Relaxed structures: amorphous B50Mg40Si10 oxide

A learned potential made each cell by melting and quenching, and DFT then relaxed it at 0 K.

A cell of the glass, with its volume free (B22Mg17O58Si4), relaxed in r2SCAN+rVV10:
101
Lattice="10.3364 0 0 0 10.3364 0 0 0 10.3364" pbc="T T T"
O 9.366 5.986 0.016
O 3.071 0.99 0.073
B 5.674 5.118 0.089
B 3.498 10.055 0.274
O 1.976 5.481 0.512
B 1.237 4.299 0.649
O 0.239 0.824 0.735
B 9.486 1.631 0.654
O 4.503 4.62 0.718
O 6.828 4.752 0.696
B 8.723 6.642 1.054
O 8.562 7.988 1.092
O 2.646 9.297 1.123
O 3.716 7.148 1.291
O 5.655 1.782 1.395
Si 3.309 5.511 1.423
O 9.187 2.661 1.482
O 7.339 0.005 1.566
B 2.737 8.063 1.717
O 0.631 4.192 1.901
Mg 1.673 0.555 2.046
B 6.689 1.118 1.99
B 7.16 5.001 2.048
O 8.261 5.843 2.134
B 10.057 3.249 2.368
Mg 4.654 3.245 2.462
O 1.784 7.677 2.601
O 3.2 4.762 2.82
Mg 8.141 8.975 2.813
O 2.894 1.733 2.928
O 6.408 4.523 3.083
O 7.143 1.699 3.22
B 0.832 8.472 3.276
O 9.922 7.902 3.557
O 1.092 9.74 3.625
O 10.15 2.983 3.666
O 6.857 7.873 3.727
O 4.201 9.727 3.655
Mg 1.456 4.389 3.856
Si 3.754 0.872 3.994
O 4.984 1.99 4.177
B 6.356 1.982 4.299
B 9.766 6.718 4.318
O 8.386 10.165 4.372
Mg 8.871 1.77 4.586
O 0.529 6.003 4.599
B 7.256 6.992 4.662
O 8.52 6.414 4.815
Mg 5.18 8.428 4.76
Mg 6.358 4.624 5.14
O 6.969 2.488 5.393
B 7.703 9.703 5.435
O 2.958 0.859 5.467
O 2.488 4.575 5.506
O 6.284 6.584 5.555
O 6.35 9.856 5.649
Mg 1.134 10.048 5.777
O 10.221 1.168 5.924
Mg 1.899 6.49 5.946
O 3.606 7.68 6.048
B 3.4 3.908 6.222
O 4.742 4.009 6.178
O 9.326 3.271 6.401
O 8.465 9.042 6.417
O 0.866 8.279 6.679
B 10.152 2.17 6.806
Si 3.151 1.311 7.051
O 7.163 4.57 7.092
Mg 5.944 2.789 7.152
O 2.848 2.949 7.179
B 4.016 7.788 7.318
Mg 5.854 9.927 7.509
O 4.689 1.163 7.56
Si 8.641 4.168 7.58
Mg 6.566 6.452 7.598
O 5.303 8.073 7.725
O 2.123 0.367 7.802
O 2.034 5.768 7.844
B 8.501 9.288 7.753
O 0.369 2.316 8.005
B 0.411 8.402 7.952
O 9.713 5.304 8.072
Mg 1.232 4.067 8.217
O 9.741 9.264 8.415
B 2.021 6.925 8.491
O 3.216 7.658 8.491
O 7.46 9.721 8.507
O 8.147 7.026 8.552
O 6.534 2.094 8.931
O 8.485 3.39 8.992
B 9.08 6.212 9.023
O 0.924 7.608 8.97
B 7.804 2.282 9.331
Mg 1.345 1.355 9.393
O 5.56 5.967 9.394
Mg 4.793 7.73 9.725
Mg 5.054 1.315 9.925
O 8.547 1.316 10.014
O 1.311 3.351 10.068
O 4.686 9.628 10.127
Mg 8.296 9.57 10.27

A cell of the glass, with its volume free (B20Mg17O55Si4), relaxed in r2SCAN+rVV10:
96
Lattice="10.1884 0 0 0 10.1884 0 0 0 10.1884" pbc="T T T"
O 4.6 6.413 0.067
O 2.319 6.475 0.139
B 3.415 5.588 0.306
B 0.968 6.933 0.339
B 4.417 7.793 0.421
O 6.665 9.784 0.406
O 7.426 2.827 0.665
B 3.264 1.47 0.798
Mg 6.543 6.925 0.922
B 6.74 3.947 1.043
O 0.533 0.087 1.063
O 5.332 3.826 1.068
O 7.347 5.142 1.152
Si 0.621 1.751 1.324
O 4.3 0.862 1.405
O 2.235 1.955 1.636
O 4.993 8.076 1.607
O 3.398 5.016 1.726
O 0.706 7.255 1.685
Mg 9.234 5.913 1.78
B 4.375 4.083 2.076
O 8.047 7.485 2.087
Mg 5.67 9.826 2.089
O 9.965 2.102 2.626
Mg 0.911 8.871 2.74
Mg 1.97 6.051 2.793
O 0.346 4.93 2.949
B 8.188 8.501 2.963
O 4.407 3.406 3.234
Mg 3.674 1.331 3.333
O 2.593 9.795 3.333
O 6.998 9.158 3.368
B 9.197 2.845 3.542
O 7.911 3.032 3.485
O 9.34 8.941 3.54
O 5.742 0.865 3.785
O 2.161 7.574 3.959
B 2.978 8.664 3.998
B 0.679 4.391 4.15
Mg 6.184 2.782 4.246
B 6.721 0.026 4.293
O 9.999 3.396 4.648
O 1.795 4.821 4.842
O 4.14 8.668 4.775
O 3.262 1.856 5.142
O 7.403 0.113 5.426
Mg 3.455 3.772 5.506
Mg 9.028 8.992 5.466
O 5.407 3.764 5.728
O 9.841 7.1 5.772
B 2.993 1.035 6.156
Mg 1.518 6.461 6.228
B 8.688 6.688 6.339
Si 3.929 8.803 6.379
O 7.446 2.865 6.525
Mg 9.276 3.808 6.538
O 7.757 7.777 6.529
O 1.71 1.019 6.659
O 8.262 5.48 6.72
O 9.681 0.045 6.751
O 3.968 0.223 6.765
B 6.281 3.601 6.761
O 2.49 8.243 6.824
Mg 7.904 1.029 7.11
O 5.188 8.097 7.125
B 0.63 0.438 7.302
O 3.088 3.467 7.499
O 3.086 5.877 7.493
Si 6.68 8.059 7.725
O 0.001 2.581 7.763
O 0.545 5.387 7.828
O 5.992 4.131 8.015
B 3.109 4.707 8.115
O 7.009 9.597 8.27
Mg 1.799 2.281 8.476
Mg 7.425 5.257 8.525
Mg 2.719 7.518 8.635
O 0.891 0.278 8.681
O 8.364 1.8 9.011
B 9.502 2.759 8.982
B 10.077 5.189 8.952
O 6.937 7.092 8.992
Mg 4.679 3.151 9.107
O 9.036 4.184 9.053
O 6.009 1.756 9.201
O 3.314 4.512 9.519
Mg 4.899 0.208 9.574
O 3.292 1.636 9.633
O 0.944 8.101 9.594
B 7.528 9.566 9.62
B 7.204 2.108 9.708
O 3.948 8.681 9.687
O 8.841 9.263 9.744
Si 0.22 9.515 9.804
O 0.316 2.532 10.129
O 10.134 5.92 10.135

A cell of the glass, with its volume free (B22Mg17O58Si4), relaxed in r2SCAN+rVV10:
101
Lattice="10.4399 0 0 0 10.4399 0 0 0 10.4399" pbc="T T T"
O 8.504 2.854 0.129
B 8.813 10.047 0.112
B 0.144 5.929 0.342
O 3.923 2.753 0.535
O 1.52 6.196 0.485
O 1.914 8.837 0.516
B 5.179 3.515 0.603
O 7.014 6.155 0.656
Si 2.542 7.389 0.722
Mg 0.817 10.398 0.737
O 4.384 9.974 0.866
O 0.403 2.359 1.112
Mg 8.498 7.523 1.12
O 9.129 9.606 1.38
O 9.843 5.962 1.672
B 4.474 0.264 1.957
O 5.627 3.82 1.992
O 5.751 0.855 2.11
O 3.185 7.081 2.222
B 0.958 2.905 2.266
B 9.872 4.88 2.52
Mg 7.221 5.476 2.46
O 0.612 4.152 2.692
O 1.066 10.379 2.731
O 3.519 0.596 2.93
O 7.702 7.399 2.89
O 7.794 1.679 2.991
O 1.788 2.179 3.087
B 5.075 4.411 3.118
B 2.101 0.8 3.247
B 6.494 1.4 3.165
O 8.761 4.492 3.176
Mg 8.892 10.421 3.215
B 2.781 7.328 3.481
B 0.888 9.19 3.498
O 5.827 5.401 3.713
O 3.98 4.018 3.809
O 2.087 8.534 3.762
B 7.542 8.185 3.942
O 10.157 8.905 4.041
O 7.292 9.52 3.958
Mg 4.04 2.182 4.136
Mg 8.728 2.861 4.253
O 5.859 1.532 4.402
O 3.012 6.595 4.599
O 9.617 1.167 4.737
O 2.121 0.529 4.816
Mg 4.573 5.548 5.153
O 7.762 7.661 5.269
Mg 6.214 10.302 5.362
Mg 2.737 9.21 5.649
B 1.98 1.539 5.735
Mg 1.459 6.104 5.713
O 9.972 6.073 5.667
B 10.056 0.858 5.943
O 9.304 3.79 5.924
B 9.032 5.13 5.898
B 7.035 6.663 5.892
Mg 9.685 8.062 5.894
O 3.065 2.335 5.961
O 4.566 9.453 6.094
O 7.712 5.484 6.239
O 5.767 6.709 6.276
O 1.311 8.011 6.298
O 0.81 1.661 6.441
O 1.835 4.514 6.735
O 4.536 4.383 6.793
O 9.652 10.408 6.854
Si 3.16 3.645 7.073
B 5.303 9.192 7.228
O 6.579 9.666 7.223
Mg 0.212 3.533 7.294
B 1.438 8.416 7.61
Mg 6.19 5.077 7.679
O 2.02 9.627 7.833
O 9.192 7.948 7.913
Mg 8.281 9.68 8.167
O 4.66 8.585 8.34
Mg 0.696 0.657 8.437
O 2.925 2.999 8.511
O 1.007 7.56 8.584
O 0.001 2.452 8.838
O 7.378 4.031 8.774
B 10.081 7.497 8.834
O 4.488 0.896 9.069
O 5.831 6.612 9.084
B 4.782 7.487 9.166
Mg 3.28 9.718 9.622
Si 3.399 1.934 9.665
O 9.878 10.276 9.699
B 7.375 3.245 9.843
O 2.1 0.964 9.953
O 7.556 10.063 10.009
O 10.413 4.672 10.108
O 9.746 6.996 10.069
O 3.814 7.36 10.11
Si 10.06 3.12 10.245
O 5.115 4.782 10.317
B 6.025 5.785 10.281
Mg 5.943 0.671 10.435
O 6.225 2.668 10.405

A cell of the glass, with its volume free (B20Mg16O56Si5), relaxed in r2SCAN+rVV10:
97
Lattice="10.5516 0 0 0 10.5516 0 0 0 10.5516" pbc="T T T"
O 5.796 7.162 0.011
O 5.792 0.235 0.079
Mg 3.581 0.289 0.169
O 9.789 7.319 0.158
B 6.949 7.852 0.183
Mg 4.673 3.058 0.288
O 0.407 9.848 0.309
O 8.033 1.031 0.464
B 2.156 5.005 0.544
B 6.727 1.114 0.693
O 7.107 4.777 0.68
O 2.922 3.861 0.813
O 0.846 5.041 0.866
Mg 3.991 7.138 0.934
Mg 8.103 3.123 0.995
O 0.924 1.988 1.207
O 6.217 2.218 1.34
O 7.567 7.821 1.452
O 3.514 1.558 1.605
Si 9.182 7.38 1.63
Si 2.324 2.602 1.752
B 10.323 1.889 2.008
Si 0.293 9.859 1.951
O 9.574 2.975 2.242
Mg 6.945 5.819 2.348
O 4.901 5.785 2.376
O 9.047 6.01 2.425
O 10.025 8.548 2.425
O 10.037 0.622 2.466
O 2.794 7.702 2.496
Mg 10.527 4.691 2.591
O 1.784 9.886 2.589
O 1.913 3.342 3.146
B 2.603 8.896 3.086
B 4.306 4.954 3.211
Mg 5.993 2.438 3.306
O 4.352 3.527 3.321
O 6.992 4.078 3.483
O 6.98 0.92 3.937
B 2.999 3.664 4.068
O 3.263 5.169 4.136
O 0.623 5.873 4.105
Mg 2.332 6.852 4.327
B 7.581 10.417 4.252
O 3.081 9.037 4.393
O 7.167 6.201 4.458
B 7.169 4.84 4.57
O 8.196 9.379 4.601
B 10.294 5.634 5.055
B 4.298 8.929 5.109
O 9.638 4.438 5.175
O 2.814 2.958 5.254
O 4.628 7.571 5.418
Mg 8.159 7.621 5.355
O 4.988 9.971 5.486
O 7.383 4.227 5.85
O 9.927 6.621 6.06
B 3.526 2.324 6.193
B 8.696 4.223 6.181
B 5.719 7.065 6.195
O 1.93 7.082 6.279
O 4.879 2.443 6.417
O 6.769 7.787 6.674
Mg 5.313 0.557 6.934
O 5.402 5.898 6.865
O 2.835 1.439 7.054
Mg 3.542 6.497 7.145
Si 0.63 6.823 7.168
O 9.113 4.03 7.45
Mg 5.112 4.088 7.534
O 3.149 4.621 7.621
B 1.908 4.385 8.065
O 0.932 5.426 8.081
O 0.224 7.81 8.337
O 6.734 0.739 8.41
O 4.251 7.721 8.401
Mg 6.288 7.141 8.52
Si 2.491 1.841 8.594
O 1.527 3.168 8.598
O 4.842 9.968 8.633
B 8.454 4.168 8.651
O 9.975 0.084 8.906
O 7.595 5.255 8.902
Mg 8.491 1.285 9.132
B 5.892 0.093 9.249
B 4.16 8.787 9.186
O 1.75 0.595 9.393
O 3.847 1.929 9.443
Mg 9.416 8.72 9.403
O 5.568 4.191 9.475
O 8.575 3.178 9.553
O 7.496 8.431 9.608
B 0.513 0.063 9.7
B 6.699 4.77 9.962
Mg 0.772 6.498 9.962
O 2.7 6.06 10.434
O 3.609 8.92 10.411

A cell of the glass, with its volume free (B22Mg17O58Si4), relaxed in r2SCAN+rVV10:
101
Lattice="10.451 0 0 0 10.451 0 0 0 10.451" pbc="T T T"
O 8.399 1.099 0.064
O 0.307 1.015 0.296
O 6.353 2.293 0.295
Mg 3.447 7.436 0.338
Mg 6.639 8.656 0.292
O 10.357 8.547 0.636
B 7.625 1.908 0.929
O 2.661 2.341 0.926
Si 7.859 4.753 1.084
O 8.332 3.194 1.313
O 6.667 6.993 1.325
O 3.062 0.069 1.384
B 5.725 6.034 1.543
B 3.412 1.413 1.576
O 6.288 4.725 1.633
O 4.411 6.24 1.592
B 0.202 0.906 1.72
O 7.673 9.387 1.801
O 8.907 5.544 2.009
B 0.044 8.798 1.999
O 2.819 8.234 2.069
O 7.247 1.292 2.201
B 3.17 9.509 2.311
Mg 5.876 2.863 2.38
Mg 8.218 7.477 2.417
O 0.352 10.125 2.363
O 4.281 1.86 2.516
O 10.402 1.935 2.522
Mg 9.839 3.828 2.726
B 7.453 10.425 2.664
Mg 2.745 3.162 2.903
O 10.157 7.893 2.918
O 1.218 4.391 3.14
Mg 3.852 7.044 3.379
O 3.687 9.786 3.579
O 3.29 5.077 3.932
B 1.923 5.117 4.046
O 7.407 10.249 4.011
O 2.214 1.601 4.166
O 5.719 3.583 4.197
O 5.663 6.795 4.207
Mg 0.285 1.149 4.332
Mg 9.882 6.454 4.344
O 8.045 7.326 4.418
O 9.325 4.49 4.577
Si 3.116 0.382 4.695
B 6.685 7.457 4.81
O 1.259 5.868 5.008
B 6.533 3.316 5.226
Mg 4.869 5.158 5.191
Mg 6.183 0.468 5.379
Mg 8.344 9.199 5.384
O 10.142 9.984 5.371
O 3.119 7.319 5.5
O 7.121 2.179 5.567
O 9.963 2.361 5.594
B 9.467 3.61 5.581
B 0.809 9.253 5.595
O 2.05 9.91 5.62
O 4.269 0.656 5.794
O 0.711 7.914 5.825
O 6.546 8.412 5.806
B 1.78 6.889 5.956
O 6.664 4.478 6.093
O 3.752 4.023 6.614
B 4.027 7.469 6.572
B 7.777 4.779 6.811
O 8.852 3.915 6.867
O 4.924 6.461 6.855
O 7.518 0.066 7.026
Mg 8.546 1.851 6.985
B 2.972 3.301 7.301
O 1.869 6.405 7.331
O 4.096 8.566 7.361
Mg 3.2 10.278 7.357
O 7.832 5.96 7.469
Mg 6.067 8.118 7.662
B 6.845 0.475 8.142
O 2.261 2.685 8.119
Mg 4.602 5.066 8.185
O 1.51 0.11 8.278
O 6.882 1.819 8.433
B 0.218 10.391 8.382
O 10.05 9.169 8.549
O 9.783 1.064 8.588
B 2.322 6.699 8.575
O 6.14 9.99 8.884
O 5.463 3.646 8.996
Si 8.182 6.365 9.011
O 3.955 0.474 9.112
O 3.372 6.138 9.213
O 9.746 6.699 9.244
O 7.241 7.643 9.181
B 6.169 2.633 9.409
O 1.71 7.676 9.428
B 4.808 9.984 9.505
Si 0.129 8.03 9.588
Mg 2.271 1.43 9.67
O 7.868 5.084 9.946
B 9.606 1.112 9.982
O 4.719 8.915 10.332

A cell of the glass, with its volume free (B20Mg17O55Si4), relaxed in r2SCAN+rVV10:
96
Lattice="10.256 0 0 0 10.256 0 0 0 10.256" pbc="T T T"
O 0.433 2.938 0.145
O 7.692 5.673 0.237
O 10.064 6.105 0.211
B 1.46 9.641 0.202
B 2.523 5.283 0.411
O 0.253 10.124 0.382
O 3.128 4.078 0.531
Mg 3.264 7.842 0.498
Mg 3.853 0.936 0.63
B 6.802 9.586 0.613
B 8.957 5.439 0.655
O 7.695 0.36 0.902
O 5.315 9.79 0.956
O 2.514 9.654 1.117
O 2.577 6.234 1.371
Si 10.098 3.071 1.628
O 9.112 4.419 1.59
O 6.743 8.286 1.588
Mg 7.171 3.511 1.797
B 5.372 8.641 1.755
O 8.948 2.033 2.017
B 7.97 1.001 2.199
O 4.394 7.987 2.313
O 3.851 1.873 2.397
Mg 2.872 3.553 2.401
O 6.763 1.668 2.685
O 0.976 3.056 2.738
O 6.246 4.696 2.986
Mg 2.17 9.629 3.051
O 8.43 10.204 3.103
Mg 7.748 8.22 3.243
O 9.749 8.398 3.216
Mg 3.344 6.627 3.304
B 9.731 9.821 3.305
O 1.742 7.776 3.505
O 0.532 0.302 3.642
B 4.236 1.276 3.565
B 0.472 7.52 3.741
O 7.883 6.266 3.762
O 3.034 4.749 3.935
O 3.637 0.127 3.995
B 6.749 5.39 3.981
B 6.554 1.881 4.077
O 5.216 1.765 4.431
Mg 0.421 2.154 4.467
O 10.233 6.479 4.495
O 6.527 8.781 4.647
O 7.542 2.106 4.92
B 8.819 6.455 4.865
B 2.286 4.584 5.039
O 3.856 7.549 5.119
Mg 4.721 9.279 5.152
O 1.278 3.717 5.337
O 6.286 5.371 5.313
O 8.496 7.736 5.575
B 7.32 8.55 5.722
O 8.751 5.373 5.852
O 2.342 5.576 6.081
O 9.951 1.65 6.268
Mg 0.398 5.23 6.367
Si 3.068 7.007 6.387
Si 7.269 5.2 6.595
Mg 8.061 2.114 6.748
O 1.809 7.955 6.839
O 4.565 0.13 6.867
B 4.034 1.303 6.974
O 7.159 9.012 6.96
O 1.49 0.249 7.091
B 0.496 1.206 7.247
O 3.604 2.456 7.165
O 7.311 3.789 7.347
O 4.052 6.858 7.633
Mg 8.692 7.587 7.602
O 7.167 6.28 7.839
Si 1.181 9.064 7.825
O 10.193 6.105 8.077
O 9.847 9.047 8.108
Mg 6.098 10.068 8.152
O 7.418 1.288 8.511
O 0.22 1.656 8.542
O 4.86 4.858 8.729
B 4.542 6.181 8.719
Mg 3.758 3.212 9.044
Mg 6.797 4.563 9.075
B 0.533 5.94 9.281
O 1.93 8.895 9.301
O 5.207 1.519 9.391
B 6.536 1.943 9.415
O 1.864 5.577 9.42
Mg 8.945 0.108 9.462
B 1.098 2.038 9.587
O 7.073 9.064 9.581
O 2.402 1.725 9.67
O 4.787 7.001 9.815
Mg 6.688 7.209 9.971
O 6.914 2.993 10.186
